Relaxed structures from a DFT study of B on Ga's site in GaAl7N8 (Cm)

They can include metastable forms and reference structures, such as a clean host or a free molecule. Learned potentials proposed many of the starting structures, and made any amorphous part.

A periodic cell (Al28BGa3N32), relaxed in r2SCAN:
64
Lattice="-5.0094 -6.2314 -5.3961 5.0094 -6.2314 5.3961 -5.0098 -6.2314 5.3975" pbc="T T T"
Al -5.006 -7.74 -2.736
N -4.39 -9.313 -1.863
Al -2.488 -9.334 -1.805
N -4.407 -6.231 -1.779
Al -2.503 -6.231 -1.801
Al -2.489 -3.128 -1.806
N -6.865 -12.462 0.011
N -1.676 -12.462 0.006
B -0.018 -12.463 0.003
N -6.978 -9.365 0.016
Ga -5.004 -9.345 0.009
N -1.902 -9.337 0.002
Al -5.009 -6.231 0.023
N -1.954 -6.231 0.006
Ga 0 -6.231 0.006
N -1.903 -3.125 0.002
N 0.526 -11.098 0.792
N 0.526 -1.365 0.792
Al -7.552 -10.953 0.883
N -4.335 -10.946 0.907
Al -2.421 -10.923 0.895
N 0.606 -7.858 0.93
Al -2.5 -7.79 0.922
Al -2.499 -4.673 0.923
N 0.607 -4.603 0.931
N -4.401 -7.744 0.971
N -6.916 -14.01 2.678
Al -4.996 -14.017 2.685
N -1.889 -14.02 2.71
Al 0.003 -10.954 2.66
N -6.916 -10.914 2.678
Al -4.996 -10.908 2.685
N -1.889 -10.905 2.71
N -1.909 -7.775 2.724
Al 0.01 -7.788 2.719
N -1.909 -4.688 2.726
Al 0.01 -4.674 2.72
Al -5.009 -7.772 2.777
N 0.619 -9.381 3.534
N -4.409 -15.568 3.596
Al -2.504 -15.574 3.597
N -4.386 -12.462 3.561
Al -2.488 -12.462 3.605
N -4.409 -9.357 3.597
Al -2.505 -9.351 3.597
N 0.653 -6.231 3.613
Al 2.58 -6.231 3.626
Al -2.526 -6.231 3.658
N -4.468 -6.231 3.824
Al -5.008 -15.635 5.385
N -1.912 -12.463 5.415
Al -5.009 -9.29 5.385
N -1.97 -9.328 5.411
Ga 0.004 -9.349 5.405
Al 0.029 -6.232 5.397
Al -2.503 -14.027 6.319
Al -2.503 -10.898 6.319
Al 2.589 -7.771 6.291
Al -2.543 -7.74 6.279
N 0.675 -7.749 6.303
N 0.608 -10.949 6.367
N -1.893 -14.025 8.111
N -1.893 -10.9 8.111
Al 0.001 -10.921 8.172

A periodic cell (Al28BGa3N32, charge +2), relaxed in r2SCAN:
64
Lattice="-5.0094 -6.2314 -5.3961 5.0094 -6.2314 5.3961 -5.0098 -6.2314 5.3975" pbc="T T T"
Al -4.999 -7.723 -2.675
Al -7.514 -9.349 -1.822
N -4.385 -9.281 -1.829
Al -2.503 -9.299 -1.81
Al -2.483 -6.231 -1.794
Al -2.502 -3.163 -1.809
N -4.391 -6.231 -1.736
N -6.836 -12.463 0.013
N -6.965 -9.377 -0.016
Ga -5.001 -9.331 0.031
N -1.887 -9.323 -0.018
N -1.959 -6.231 0.014
Ga -0.009 -6.231 -0.005
N -1.886 -3.139 -0.017
Al -4.933 -12.462 0.071
B -9.761 -12.462 0.242
N 0.584 -11.118 0.868
Al -7.491 -10.938 0.893
N -4.3 -10.939 0.907
Al -2.401 -10.871 0.861
N 0.614 -7.874 0.885
Al -2.514 -7.779 0.922
Al -2.514 -4.683 0.922
N 0.614 -4.588 0.886
N 0.584 -1.344 0.869
N -4.425 -7.728 1.047
N -6.886 -14.006 2.676
Al -4.974 -14.019 2.698
N -1.879 -14.014 2.67
Al 0.01 -10.971 2.72
N -6.886 -10.919 2.676
Al -4.974 -10.905 2.697
N -1.879 -10.911 2.67
Al 0.063 -7.891 2.654
N -1.854 -7.816 2.688
N -1.854 -4.646 2.688
Al 0.062 -4.572 2.654
Al -5.168 -7.82 2.804
Al 2.406 -6.231 3.466
N -4.412 -15.604 3.6
N -4.376 -12.462 3.56
Al -2.486 -12.462 3.58
N 0.625 -9.412 3.567
N -4.411 -9.321 3.601
Al -2.504 -9.344 3.575
Al -1.794 -6.231 3.585
N 0.465 -6.231 3.576
N 3.272 -6.231 5.157
Al -5 -15.644 5.38
N -1.912 -12.462 5.387
Ga 0.009 -9.363 5.427
Al -4.999 -9.281 5.38
N -1.955 -9.316 5.38
Al -0.007 -12.462 5.452
Al -2.515 -14.038 6.247
Al -2.515 -10.887 6.247
Al -2.482 -7.755 6.289
N 0.709 -7.754 6.303
Al 2.608 -7.822 6.257
N 0.585 -10.966 6.443
N -2.021 -14.049 8.059
N -2.022 -10.877 8.058
Al -0.159 -10.874 8.2
N -0.256 -12.462 9.615

A periodic cell (Al28BGa3N32, charge -2), relaxed in r2SCAN:
64
Lattice="-5.0094 -6.2314 -5.3961 5.0094 -6.2314 5.3961 -5.0098 -6.2314 5.3975" pbc="T T T"
Al -5.001 -7.726 -2.76
N -4.389 -9.305 -1.869
Al -7.518 -9.353 -1.807
Al -2.496 -9.341 -1.804
N -4.413 -6.223 -1.754
Al -2.513 -6.231 -1.803
Al -2.515 -3.135 -1.806
N -6.877 -12.439 0.017
N -6.937 -9.344 -0.019
Ga -4.978 -9.343 0.017
N -1.902 -9.338 -0.006
Al 0.02 -9.34 0.027
N -1.979 -6.25 0.007
Ga -0.018 -6.173 -0.012
N -1.986 -3.189 0.011
Al -5.021 -6.252 0.054
N 0.567 -1.417 0.838
N -4.29 -10.974 0.868
Al -2.33 -10.975 0.859
Al -7.573 -10.896 0.903
Al -2.528 -7.808 0.939
N 0.59 -7.756 0.904
Al -2.536 -4.706 0.93
N 0.576 -4.554 0.885
N 0.65 -10.711 1.006
N -4.425 -7.764 1.012
Al -4.96 -10.951 2.642
N -6.919 -14.017 2.683
Al -5.01 -14.029 2.693
N -1.894 -14.032 2.686
N -6.874 -10.924 2.696
N -1.852 -10.934 2.695
Al 0.039 -10.898 2.686
N -1.895 -7.783 2.725
Al 0.012 -7.783 2.7
N -1.915 -4.694 2.716
Al -0.005 -4.644 2.675
Al -5.084 -7.842 2.927
N -4.378 -12.49 3.547
N -4.324 -9.479 3.524
N -4.418 -15.564 3.601
Al -2.481 -12.469 3.583
Al -2.476 -9.382 3.575
N 0.599 -9.335 3.608
Al 2.519 -6.266 3.582
N 0.609 -6.21 3.582
Al -2.546 -6.235 3.659
N -4.437 -6.233 3.757
B -5.272 -6.994 4.963
Al -5.083 -9.173 5.247
N 3.265 -6.335 5.329
N -1.924 -12.45 5.396
Ga -0.005 -9.358 5.439
N -1.962 -9.323 5.407
Al 0.017 -6.231 5.379
Al -2.528 -14.025 6.275
Al -2.538 -10.88 6.297
Al 2.541 -7.818 6.267
Al -2.56 -7.731 6.277
N 0.636 -7.747 6.318
N 0.578 -10.966 6.396
N -1.98 -14.05 8.047
N -1.917 -10.912 8.103
Al -0.011 -10.948 8.207

A periodic cell (Al28BGa3N32, charge -1, atomic moments summing to 0.4 μB), relaxed in r2SCAN:
64
Lattice="-5.0094 -6.2314 -5.3961 5.0094 -6.2314 5.3961 -5.0098 -6.2314 5.3975" pbc="T T T"
Al -5.011 -7.727 -2.765
N -4.392 -9.306 -1.884
Al -2.495 -9.34 -1.811
N -4.414 -6.223 -1.778
Al -2.511 -6.23 -1.809
Al -2.508 -3.139 -1.807
N -6.889 -12.441 0.017
Ga -4.984 -9.352 -0.003
N -6.94 -9.344 -0.013
N -1.9 -9.339 -0.013
Al 0.022 -9.348 0.028
Al -5.016 -6.245 0.026
N -1.972 -6.244 0.001
Ga -0.015 -6.198 -0.011
N -1.945 -3.17 0.005
N 0.524 -1.431 0.776
N -4.295 -10.966 0.878
Al -2.342 -10.96 0.865
Al -7.576 -10.896 0.905
Al -2.511 -7.806 0.923
N 0.598 -7.77 0.919
Al -2.527 -4.701 0.927
N 0.59 -4.586 0.907
N 0.631 -10.755 0.985
N -4.409 -7.761 0.974
N -6.929 -14.016 2.672
Al -5.012 -14.028 2.692
N -1.897 -14.028 2.686
N -6.881 -10.92 2.693
Al -4.973 -10.938 2.653
N -1.874 -10.921 2.701
Al 0.029 -10.893 2.682
N -1.91 -7.782 2.724
Al 0.004 -7.785 2.71
N -1.922 -4.697 2.721
Al -0.007 -4.66 2.694
Al -5.05 -7.832 2.793
N -4.418 -15.57 3.603
Al -2.511 -15.58 3.593
N -4.381 -12.481 3.55
Al -2.484 -12.467 3.589
N -4.379 -9.419 3.557
Al -2.496 -9.371 3.583
N 0.606 -9.337 3.607
Al 2.523 -6.262 3.583
N 0.616 -6.219 3.598
Al -2.547 -6.24 3.661
N -4.477 -6.284 3.772
B -5.238 -6.825 5.058
Al -5.051 -9.284 5.319
N 3.294 -6.334 5.335
N -1.916 -12.456 5.4
Ga -0.012 -9.356 5.436
N -1.977 -9.327 5.409
Al 0.009 -6.23 5.39
Al -2.519 -14.025 6.286
Al -2.521 -10.894 6.306
Al 2.538 -7.817 6.278
Al -2.562 -7.733 6.268
N 0.64 -7.749 6.316
N 0.586 -10.967 6.389
N -1.937 -14.048 8.069
N -1.912 -10.916 8.108
Al -0.013 -10.944 8.201

A periodic cell (Al28BGa3N32, charge +2), relaxed in r2SCAN:
64
Lattice="-5.0094 -6.2314 -5.3961 5.0094 -6.2314 5.3961 -5.0098 -6.2314 5.3975" pbc="T T T"
N -4.365 -7.057 -4.43
Al -5.03 -7.679 -2.644
N -4.414 -9.296 -1.886
Al -7.512 -9.344 -1.809
Al -2.521 -9.33 -1.844
Al -2.508 -6.229 -1.78
N -4.403 -6.229 -1.679
N -7.016 -9.39 0.015
Ga -5.019 -9.341 0
N -1.911 -9.331 -0.014
N -1.954 -6.228 0.018
Ga -0.014 -6.229 -0.008
N -1.912 -3.127 -0.014
Al -7.466 -11.01 0.884
N -4.328 -10.942 0.874
Al -2.427 -10.924 0.877
Al -2.539 -7.776 0.933
N 0.607 -7.837 0.932
Al -2.539 -4.682 0.934
N 0.606 -4.621 0.93
N 0.647 -11.637 0.969
N -4.425 -7.754 0.977
Al -4.994 -13.995 2.636
Al -4.994 -10.926 2.637
N -6.909 -13.998 2.68
N -1.893 -14.013 2.691
N -6.908 -10.922 2.681
N -1.893 -10.908 2.69
N -1.93 -7.775 2.715
Al -0.02 -7.791 2.715
N -1.93 -4.683 2.716
Al -0.02 -4.668 2.715
Al -0.02 -11.012 2.751
Al -5.04 -7.779 2.758
N 0.596 -9.394 3.509
N -4.412 -15.558 3.572
N -4.395 -12.461 3.551
Al -2.502 -12.46 3.6
N -4.412 -9.363 3.573
Al 2.489 -9.36 3.552
Al -2.502 -9.345 3.585
Al -2.533 -6.229 3.64
N 0.642 -6.229 3.564
Al 2.541 -6.229 3.57
N -4.503 -6.229 3.792
Al -5.114 -15.332 5.229
Al -5.113 -9.584 5.231
Al 0.066 -6.229 5.347
N 3.308 -6.229 5.341
N -1.934 -12.461 5.41
N -2.008 -9.3 5.41
Ga -0.011 -9.348 5.395
N -1.792 -6.229 5.354
Al -0.026 -12.46 5.464
Al -2.499 -14.033 6.309
Al -2.499 -10.889 6.308
Al 2.582 -7.765 6.274
Al -2.456 -7.68 6.279
N 0.681 -7.748 6.271
N 0.584 -10.934 6.372
N -1.912 -14.032 8.096
N -1.913 -10.889 8.096
Al -0.031 -10.91 8.154
B -0.126 -12.462 10.637

A periodic cell (Al56BGa7N64), relaxed in r2SCAN:
128
Lattice="-10.0192 -6.2314 0.0014 10.0192 -6.2314 -0.0014 -0.0004 -6.2314 10.7936" pbc="T T T"
N 3.042 -9.362 0.007
Ga -5.004 -9.348 0.008
Ga 5.016 -9.345 0.007
N -6.868 -6.232 0.001
Al -4.98 -6.231 0
N 3.113 -6.232 0.007
Al 5.022 -6.231 -0.002
N 8.337 -6.232 -0.002
B 10.005 -6.232 0.001
N 3.042 -3.101 0.007
N 0.537 -11.09 0.796
N 0.537 -1.372 0.797
Al 2.472 -10.954 0.878
Al -2.421 -10.927 0.888
N 0.615 -7.86 0.917
N -4.379 -7.761 0.924
Al -2.487 -7.797 0.905
Al 2.509 -7.795 0.906
Al 7.598 -7.767 0.887
Al -7.548 -7.741 0.88
N 5.677 -7.74 0.908
N -4.379 -4.701 0.923
Al -2.487 -4.666 0.905
Al 2.509 -4.668 0.907
N 5.677 -4.722 0.907
N 0.615 -4.603 0.917
Al 0.006 -13.979 2.652
Al -4.98 -10.911 2.69
N -1.889 -10.904 2.7
Al 0.006 -10.948 2.652
N 3.095 -10.913 2.679
N -6.925 -7.782 2.68
Al -5.013 -7.788 2.691
N -1.89 -7.793 2.701
Al 0.005 -7.798 2.697
N 3.131 -7.785 2.692
Al 5.039 -7.783 2.689
N 8.131 -7.792 2.699
Al -5.013 -4.675 2.691
N -1.891 -4.67 2.701
Al 0.005 -4.665 2.697
N 3.132 -4.678 2.692
N 0.63 -9.369 3.528
N 0.63 -3.094 3.528
Al -2.476 -12.463 3.599
N 0.597 -12.463 3.601
Al 2.495 -12.463 3.59
Al -7.49 -9.346 3.585
N -4.415 -9.346 3.593
Al -2.506 -9.348 3.589
Al 2.529 -9.349 3.584
N 5.604 -9.348 3.592
Al 7.513 -9.347 3.588
N -4.392 -6.232 3.555
Al -2.491 -6.232 3.591
N 0.602 -6.231 3.594
Al 2.511 -6.232 3.587
N 5.648 -6.231 3.562
N -1.9 -12.463 5.402
Al 0.009 -12.463 5.398
N 3.058 -12.463 5.391
N -6.914 -9.353 5.396
Ga -10.013 -9.346 5.394
Al -5.002 -9.346 5.398
N -1.949 -9.347 5.392
Ga 0.006 -9.347 5.393
N 3.105 -9.342 5.394
Al 5.017 -9.348 5.396
N 8.07 -9.347 5.391
Ga -5.006 -6.231 5.395
N -1.9 -6.231 5.394
Al 0.006 -6.231 5.403
N 3.054 -6.232 5.391
Ga 5.01 -6.231 5.394
Al -2.5 -14.018 6.305
N 0.625 -13.989 6.32
Al 2.519 -14.025 6.303
Al -7.513 -10.908 6.31
N -4.398 -10.871 6.324
Al -2.5 -10.907 6.305
N 0.625 -10.936 6.32
Al 2.519 -10.901 6.303
N 5.633 -10.873 6.32
Al 7.529 -10.908 6.303
N -4.387 -7.82 6.321
Al -2.491 -7.786 6.305
Al 2.506 -7.787 6.308
N 5.621 -7.822 6.322
N 0.611 -7.742 6.354
N 0.611 -4.72 6.354
Al -5.018 -14.014 8.104
N -1.892 -14.018 8.097
Al 0.007 -14.02 8.098
N 3.13 -14.021 8.101
N -6.929 -10.917 8.11
Al -5.017 -10.911 8.104
N -1.892 -10.908 8.097
Al 0.007 -10.905 8.098
N 3.13 -10.905 8.101
Al 5.038 -10.908 8.105
N 8.127 -10.903 8.099
Al -4.981 -7.786 8.106
N -1.892 -7.791 8.1
N 3.09 -7.777 8.109
Al 0.003 -17.155 8.162
Al 0.002 -7.771 8.162
Al -2.488 -15.574 8.995
N 0.604 -15.574 8.991
Al 2.503 -15.577 8.991
Al -7.542 -12.463 9.047
N -4.405 -12.463 8.991
Al -2.504 -12.463 8.989
N 0.635 -12.463 8.957
Al 2.529 -12.463 8.995
N 5.659 -12.463 9.014
Al 7.588 -12.463 9.02
N -4.387 -9.354 8.961
Al -2.488 -9.351 8.995
N 0.604 -9.352 8.991
Al 2.503 -9.349 8.991
N 5.632 -9.341 8.96
N 0.539 -6.231 9.208
N -1.891 -15.58 10.79
Al 0.008 -15.643 10.777
N -1.943 -12.463 10.792
Ga 0.008 -12.463 10.792
N -1.891 -9.346 10.79
Al 0.008 -9.283 10.777

A periodic cell (Al28BGa3N32, charge +2), relaxed in HSE06:
64
Lattice="-5.0094 -6.2314 -5.3961 5.0094 -6.2314 5.3961 -5.0098 -6.2314 5.3975" pbc="T T T"
Al -4.998 -7.718 -2.679
Al -7.507 -9.35 -1.819
N -4.386 -9.277 -1.826
Al -2.502 -9.299 -1.81
Al -2.487 -6.231 -1.799
Al -2.503 -3.162 -1.811
N -4.394 -6.231 -1.727
N -6.833 -12.462 0.017
N -6.961 -9.381 -0.013
Ga -4.999 -9.326 0.032
N -1.887 -9.322 -0.019
N -1.963 -6.231 0.011
Ga -0.015 -6.231 -0.007
N -1.888 -3.141 -0.019
Al -4.93 -12.463 0.071
B -9.763 -12.462 0.245
N 0.584 -11.12 0.867
Al -7.492 -10.941 0.897
N -4.297 -10.936 0.904
Al -2.396 -10.871 0.858
N 0.613 -7.873 0.877
Al -2.512 -7.78 0.923
Al -2.512 -4.682 0.923
N 0.613 -4.589 0.877
N 0.584 -1.343 0.867
N -4.424 -7.728 1.054
Al 0.065 -7.899 2.648
Al 0.065 -4.563 2.648
N -6.882 -14.007 2.678
Al -4.971 -14.022 2.696
N -1.88 -14.014 2.668
Al 0.012 -10.975 2.718
N -6.883 -10.918 2.678
Al -4.971 -10.904 2.696
N -1.88 -10.911 2.669
N -1.853 -7.813 2.69
N -1.852 -4.649 2.69
Al -5.171 -7.821 2.809
Al 2.402 -6.23 3.465
N -4.406 -15.605 3.602
N -4.378 -12.463 3.56
Al -2.484 -12.463 3.579
N 0.623 -9.417 3.57
N -4.407 -9.32 3.601
Al -2.498 -9.344 3.577
Al -1.794 -6.231 3.59
N 0.455 -6.231 3.568
N 3.267 -6.231 5.151
Al -5.001 -15.649 5.38
N -1.916 -12.462 5.386
Ga 0.01 -9.367 5.428
Al -5.002 -9.276 5.379
N -1.952 -9.313 5.383
Al -0.011 -12.463 5.458
Al -2.515 -14.039 6.243
Al -2.515 -10.885 6.244
Al -2.483 -7.753 6.293
N 0.713 -7.758 6.3
Al 2.614 -7.822 6.254
N 0.585 -10.967 6.449
N -2.023 -14.048 8.055
N -2.022 -10.876 8.055
Al -0.161 -10.873 8.205
N -0.273 -12.462 9.629

A periodic cell (Al28BGa3N32), relaxed in HSE06:
64
Lattice="-5.0094 -6.2314 -5.3961 5.0094 -6.2314 5.3961 -5.0098 -6.2314 5.3975" pbc="T T T"
Al -5.006 -7.742 -2.737
N -4.393 -9.313 -1.857
Al -2.489 -9.333 -1.805
N -4.409 -6.231 -1.78
Al -2.504 -6.231 -1.802
Al -2.489 -3.129 -1.805
N -6.867 -12.462 0.007
N -1.68 -12.462 0.005
B -0.02 -12.463 0.009
N -6.974 -9.365 0.015
Ga -5.002 -9.341 0.012
N -1.901 -9.337 0.002
Al -5.008 -6.231 0.023
N -1.95 -6.231 0.005
Ga 0.003 -6.231 0.006
N -1.901 -3.124 0.002
N 0.527 -11.094 0.795
N 0.527 -1.368 0.795
Al -7.553 -10.952 0.881
N -4.337 -10.943 0.904
Al -2.421 -10.923 0.893
N 0.608 -7.856 0.928
Al -2.498 -7.789 0.923
Al -2.498 -4.673 0.922
N 0.608 -4.607 0.928
N -4.4 -7.744 0.972
N -6.918 -14.011 2.676
Al -4.996 -14.018 2.683
N -1.89 -14.02 2.708
Al 0.004 -10.952 2.659
N -6.918 -10.914 2.677
Al -4.996 -10.907 2.683
N -1.89 -10.905 2.708
N -1.909 -7.774 2.726
Al 0.01 -7.79 2.718
N -1.909 -4.688 2.726
Al 0.01 -4.672 2.717
Al -5.007 -7.77 2.778
N 0.617 -9.38 3.54
N -4.41 -15.568 3.598
Al -2.504 -15.574 3.598
N -4.39 -12.463 3.561
Al -2.49 -12.462 3.604
N -4.41 -9.357 3.598
Al -2.504 -9.35 3.598
N 0.651 -6.231 3.61
Al 2.578 -6.231 3.627
Al -2.532 -6.231 3.654
N -4.472 -6.231 3.828
Al -5.007 -15.636 5.388
N -1.912 -12.463 5.413
Ga 0.007 -9.353 5.408
Al -5.007 -9.289 5.388
N -1.964 -9.328 5.411
Al 0.029 -6.231 5.396
Al -2.5 -14.027 6.318
Al -2.5 -10.898 6.318
N 0.673 -7.751 6.3
Al 2.589 -7.77 6.289
Al -2.544 -7.741 6.277
N 0.609 -10.95 6.368
N -1.893 -14.024 8.112
N -1.893 -10.9 8.112
Al 0.003 -10.924 8.174

A periodic cell (Al28BGa3N32, charge +1, net moment 1 μB), relaxed in HSE06:
64
Lattice="-5.0094 -6.2314 -5.3961 5.0094 -6.2314 5.3961 -5.0098 -6.2314 5.3975" pbc="T T T"
Al -5.006 -7.739 -2.725
N -4.389 -9.315 -1.857
Al -2.485 -9.326 -1.804
N -4.407 -6.231 -1.775
Al -2.503 -6.231 -1.802
Al -2.485 -3.136 -1.804
Al -4.969 -12.462 0.005
N -1.676 -12.462 0.003
N -6.972 -9.368 0.013
Ga -5.002 -9.347 0.006
N -1.898 -9.338 -0.002
Al -5.006 -6.231 0.022
N -1.945 -6.231 0.004
N -1.898 -3.124 -0.002
B -0.021 -12.461 0.083
N 0.523 -11.102 0.806
N 0.523 -1.361 0.807
Al -7.557 -10.944 0.888
N -4.338 -10.946 0.901
Al -2.419 -10.91 0.898
N 0.613 -7.858 0.926
Al -2.495 -7.789 0.904
Al -2.495 -4.672 0.904
N 0.613 -4.604 0.926
N -4.396 -7.749 0.967
N -6.914 -14.009 2.674
Al -4.995 -14.009 2.685
N -1.889 -14.019 2.707
Al 0.004 -10.954 2.671
N -6.915 -10.916 2.674
Al -4.995 -10.916 2.685
N -1.889 -10.905 2.707
Al -5.008 -7.821 2.748
N -1.911 -7.783 2.716
Al 0.031 -7.8 2.707
N -1.911 -4.679 2.716
Al 0.031 -4.661 2.707
N 0.62 -9.379 3.538
N -4.406 -15.561 3.6
Al -2.503 -15.562 3.601
N -4.387 -12.462 3.563
Al -2.489 -12.462 3.603
N -4.406 -9.363 3.6
Al -2.503 -9.363 3.602
Al -2.372 -6.231 3.62
N 0.636 -6.231 3.607
Al 2.569 -6.231 3.622
N -4.58 -6.231 3.857
Al -5.006 -15.636 5.389
Ga -5.002 -12.462 5.401
N -1.908 -12.462 5.411
Al -5.006 -9.289 5.389
N -1.963 -9.325 5.41
Ga 0.007 -9.347 5.402
N -1.878 -6.231 5.395
Al -2.495 -14.024 6.307
Al -2.495 -10.9 6.306
Al 2.591 -7.783 6.294
Al -2.548 -7.75 6.284
N 0.672 -7.747 6.298
N 0.614 -10.944 6.363
N -1.893 -14.018 8.113
N -1.893 -10.906 8.113
Al 0.002 -10.872 8.144

A periodic cell (Al28BGa3N32, charge -2), relaxed in HSE06:
64
Lattice="-5.0094 -6.2314 -5.3961 5.0094 -6.2314 5.3961 -5.0098 -6.2314 5.3975" pbc="T T T"
Al -5.002 -7.725 -2.759
N -4.393 -9.307 -1.868
Al -7.517 -9.35 -1.81
Al -2.498 -9.342 -1.805
N -4.414 -6.222 -1.752
Al -2.514 -6.23 -1.803
N -6.877 -12.44 0.016
N -6.931 -9.348 -0.026
Ga -4.976 -9.342 0.017
N -1.902 -9.338 -0.008
Al 0.022 -9.341 0.028
N -1.977 -6.252 0.006
Ga -0.018 -6.169 -0.01
N -1.988 -3.189 0.009
Al -5.022 -6.258 0.056
N 0.569 -1.418 0.841
N -4.291 -10.973 0.866
Al -2.33 -10.971 0.858
Al -7.569 -10.895 0.904
Al -2.526 -7.809 0.94
N 0.59 -7.753 0.898
Al -2.533 -4.706 0.929
N 0.58 -4.556 0.885
N 0.657 -10.704 1.011
N -4.42 -7.769 1.01
Al -4.962 -10.948 2.641
N -6.923 -14.017 2.685
Al -5.011 -14.03 2.693
N -1.897 -14.029 2.68
N -6.876 -10.922 2.699
N -1.854 -10.936 2.694
Al 0.04 -10.897 2.685
N -1.896 -7.785 2.728
Al 0.013 -7.785 2.696
N -1.916 -4.694 2.718
Al -0.004 -4.647 2.672
Al -5.087 -7.838 2.929
N -4.382 -12.488 3.548
N -4.325 -9.476 3.526
N -4.417 -15.565 3.601
Al -2.481 -12.47 3.585
Al -2.476 -9.384 3.577
Al 2.491 -9.363 3.59
N 0.593 -9.335 3.617
Al 2.518 -6.272 3.585
N 0.608 -6.213 3.581
Al -2.545 -6.235 3.659
N -4.437 -6.231 3.757
B -5.269 -6.991 4.967
Al -5.086 -9.17 5.251
N 3.264 -6.331 5.33
N -1.924 -12.449 5.395
Ga -0.006 -9.359 5.446
N -1.961 -9.323 5.408
Al 0.018 -6.231 5.378
Al -2.526 -14.028 6.268
Al -2.536 -10.882 6.3
Al 2.542 -7.817 6.261
Al -2.558 -7.73 6.277
N 0.636 -7.748 6.318
N 0.58 -10.968 6.393
N -1.983 -14.051 8.04
N -1.92 -10.917 8.108
Al -0.012 -10.948 8.204

A periodic cell (Al28BGa3N32, charge -1, net moment 1 μB), relaxed in HSE06:
64
Lattice="-5.0094 -6.2314 -5.3961 5.0094 -6.2314 5.3961 -5.0098 -6.2314 5.3975" pbc="T T T"
Al -5.016 -7.726 -2.766
N -4.396 -9.309 -1.887
Al -2.497 -9.339 -1.81
N -4.418 -6.225 -1.775
Al -2.516 -6.227 -1.812
Al -2.514 -3.14 -1.809
N -6.885 -12.441 0.014
Ga -4.978 -9.35 -0.006
Al 0.024 -9.352 0.029
N -6.93 -9.348 -0.017
N -1.899 -9.339 -0.013
Al -5.018 -6.246 0.031
N -1.972 -6.243 -0.002
Ga -0.015 -6.2 -0.007
N -1.947 -3.167 0.001
N 0.528 -1.432 0.777
N -4.291 -10.963 0.876
Al -2.336 -10.957 0.866
Al -7.571 -10.896 0.906
Al -2.507 -7.805 0.922
N 0.6 -7.77 0.916
Al -2.527 -4.698 0.922
N 0.592 -4.59 0.904
N 0.642 -10.746 0.991
N -4.405 -7.763 0.971
N -6.933 -14.015 2.672
Al -5.014 -14.027 2.694
N -1.902 -14.029 2.687
N -6.878 -10.919 2.695
Al -4.97 -10.93 2.651
N -1.875 -10.921 2.704
Al 0.031 -10.894 2.68
N -1.91 -7.782 2.724
Al 0.006 -7.789 2.707
N -1.928 -4.7 2.718
Al -0.01 -4.663 2.689
Al -5.051 -7.826 2.79
N -4.419 -15.571 3.602
Al -2.511 -15.583 3.593
N -4.388 -12.476 3.552
Al -2.487 -12.468 3.589
N -4.38 -9.412 3.562
Al -2.496 -9.369 3.584
N 0.598 -9.339 3.615
Al 2.523 -6.264 3.584
N 0.615 -6.22 3.595
Al -2.547 -6.242 3.662
N -4.478 -6.285 3.775
B -5.239 -6.828 5.06
Al -5.053 -9.284 5.326
N 3.292 -6.334 5.335
N -1.919 -12.457 5.398
Ga -0.012 -9.356 5.443
N -1.975 -9.327 5.409
Al 0.014 -6.229 5.389
Al -2.515 -14.03 6.282
Al -2.518 -10.896 6.305
Al 2.54 -7.817 6.277
Al -2.559 -7.73 6.266
N 0.64 -7.748 6.318
N 0.586 -10.967 6.392
N -1.94 -14.049 8.068
N -1.917 -10.917 8.11
Al -0.018 -10.946 8.203

A periodic cell (Al28BGa3N32, charge +2), relaxed in DD-RSH-CAM:
64
Lattice="-5.0094 -6.2314 -5.3961 5.0094 -6.2314 5.3961 -5.0098 -6.2314 5.3975" pbc="T T T"
Al -4.998 -7.721 -2.679
Al -7.51 -9.353 -1.819
N -4.384 -9.278 -1.831
Al -2.504 -9.298 -1.811
Al -2.487 -6.231 -1.795
Al -2.504 -3.164 -1.81
N -4.395 -6.231 -1.733
N -6.826 -12.462 0.015
N -6.963 -9.378 -0.015
Ga -4.999 -9.329 0.028
N -1.888 -9.325 -0.017
N -1.961 -6.231 0.013
Ga -0.011 -6.231 -0.007
N -1.887 -3.137 -0.017
Al -4.925 -12.463 0.075
B -9.764 -12.462 0.243
N 0.587 -11.12 0.869
Al -7.488 -10.941 0.893
N -4.3 -10.937 0.908
Al -2.403 -10.869 0.863
N 0.614 -7.876 0.88
Al -2.511 -7.777 0.925
Al -2.511 -4.685 0.925
N 0.614 -4.586 0.881
N 0.587 -1.342 0.869
N -4.425 -7.728 1.051
Al 0.067 -7.899 2.648
Al 0.067 -4.564 2.648
N -6.884 -14.006 2.677
Al -4.972 -14.018 2.698
N -1.879 -14.015 2.67
Al 0.012 -10.973 2.718
N -6.884 -10.919 2.677
Al -4.972 -10.907 2.698
N -1.879 -10.91 2.67
N -1.847 -7.813 2.69
N -1.847 -4.649 2.689
Al -5.175 -7.825 2.803
Al 2.408 -6.231 3.466
N -4.412 -15.607 3.6
N -4.375 -12.463 3.559
Al -2.485 -12.462 3.579
N 0.625 -9.416 3.565
N -4.412 -9.318 3.6
Al -2.5 -9.34 3.577
Al -1.772 -6.231 3.588
N 0.459 -6.231 3.571
N 3.252 -6.231 5.152
Al -5 -15.647 5.378
N -1.914 -12.462 5.387
Ga 0.011 -9.365 5.424
Al -5 -9.279 5.378
N -1.953 -9.315 5.381
Al -0.007 -12.463 5.457
Al -2.517 -14.041 6.244
Al -2.517 -10.884 6.244
Al -2.479 -7.753 6.289
N 0.709 -7.757 6.304
Al 2.606 -7.824 6.259
N 0.584 -10.966 6.447
N -2.023 -14.05 8.054
N -2.023 -10.875 8.054
Al -0.166 -10.869 8.199
N -0.29 -12.463 9.638
